Relaxed crystal structures

Mg3Cd (P63/mmc), relaxed in r2SCAN:
{"group": "P6_3/mmc", "cell": {"a": 6.294, "c": 4.979}, "sites": [["Mg", "6h", 0.8315, 0.663, 0.25], ["Cd", "2c", "1/3", "2/3", 0.25]]}

Na2CdSn (P63/mmc), relaxed in r2SCAN:
{"group": "P6_3/mmc", "cell": {"a": 4.997, "c": 10.061}, "sites": [["Na", "4f", "1/3", "2/3", 0.5827], ["Cd", "2b", 0, 0, 0.25], ["Sn", "2c", "1/3", "2/3", 0.25]]}

Li2CdGe (P63/mmc), relaxed in r2SCAN:
{"group": "P6_3/mmc", "cell": {"a": 4.546, "c": 8.254}, "sites": [["Li", "4f", "1/3", "2/3", 0.5786], ["Cd", "2b", 0, 0, 0.25], ["Ge", "2c", "1/3", "2/3", 0.25]]}

SrCdGe (P63/mmc), relaxed in r2SCAN:
{"group": "P6_3/mmc", "cell": {"a": 4.615, "c": 8.842}, "sites": [["Sr", "2a", 0, 0, 0], ["Cd", "2d", "1/3", "2/3", 0.75], ["Ge", "2c", "1/3", "2/3", 0.25]]}

Na2CdGe (P63/mmc), relaxed in r2SCAN:
{"group": "P6_3/mmc", "cell": {"a": 4.756, "c": 9.678}, "sites": [["Na", "4f", "1/3", "2/3", 0.5812], ["Cd", "2b", 0, 0, 0.25], ["Ge", "2c", "1/3", "2/3", 0.25]]}

SrCdSi (P63/mmc), relaxed in r2SCAN:
{"group": "P6_3/mmc", "cell": {"a": 4.548, "c": 8.891}, "sites": [["Sr", "2a", 0, 0, 0], ["Cd", "2d", "1/3", "2/3", 0.75], ["Si", "2c", "1/3", "2/3", 0.25]]}

Li2CdSi (P63/mmc), relaxed in r2SCAN:
{"group": "P6_3/mmc", "cell": {"a": 4.475, "c": 8.211}, "sites": [["Li", "4f", "1/3", "2/3", 0.5796], ["Cd", "2b", 0, 0, 0.25], ["Si", "2c", "1/3", "2/3", 0.25]]}

Na2CdSi (P63/mmc), relaxed in r2SCAN:
{"group": "P6_3/mmc", "cell": {"a": 4.685, "c": 9.677}, "sites": [["Na", "4f", "1/3", "2/3", 0.5815], ["Cd", "2b", 0, 0, 0.25], ["Si", "2c", "1/3", "2/3", 0.25]]}

YbCdSi (P63/mmc), relaxed in r2SCAN:
{"group": "P6_3/mmc", "cell": {"a": 4.51, "c": 7.433}, "sites": [["Yb", "2a", 0, 0, 0], ["Cd", "2d", "1/3", "2/3", 0.75], ["Si", "2c", "1/3", "2/3", 0.25]]}

K2CdSn (P63/mmc), relaxed in r2SCAN:
{"group": "P6_3/mmc", "cell": {"a": 5.217, "c": 12.167}, "sites": [["K", "4f", "1/3", "2/3", 0.5886], ["Cd", "2b", 0, 0, 0.25], ["Sn", "2c", "1/3", "2/3", 0.25]]}

Na2CdSi (P63/mmc), relaxed in r2SCAN:
{"group": "P6_3/mmc", "cell": {"a": 4.6, "c": 10.838}, "sites": [["Na", "4f", "1/3", "2/3", 0.5957], ["Si", "2b", 0, 0, 0.25], ["Cd", "2c", "1/3", "2/3", 0.25]]}

LiCd (P63/mmc), relaxed in r2SCAN:
{"group": "P6_3/mmc", "cell": {"a": 4.647, "c": 8.291}, "sites": [["Cd", "4f", "1/3", "2/3", 0.5774], ["Li", "2b", 0, 0, 0.25], ["Li", "2c", "1/3", "2/3", 0.25]]}

LiIn (P63/mmc), relaxed in r2SCAN:
{"group": "P6_3/mmc", "cell": {"a": 4.786, "c": 8.272}, "sites": [["In", "4f", "1/3", "2/3", 0.574], ["Li", "2b", 0, 0, 0.25], ["Li", "2c", "1/3", "2/3", 0.25]]}

Lu3Cd (P63/mmc), relaxed in r2SCAN:
{"group": "P6_3/mmc", "cell": {"a": 6.691, "c": 5.419}, "sites": [["Lu", "6h", 0.83, 0.66, 0.25], ["Cd", "2c", "1/3", "2/3", 0.25]]}

Li2CdSn (P63/mmc), relaxed in r2SCAN:
{"group": "P6_3/mmc", "cell": {"a": 4.805, "c": 8.727}, "sites": [["Li", "4f", "1/3", "2/3", 0.5824], ["Cd", "2b", 0, 0, 0.25], ["Sn", "2c", "1/3", "2/3", 0.25]]}
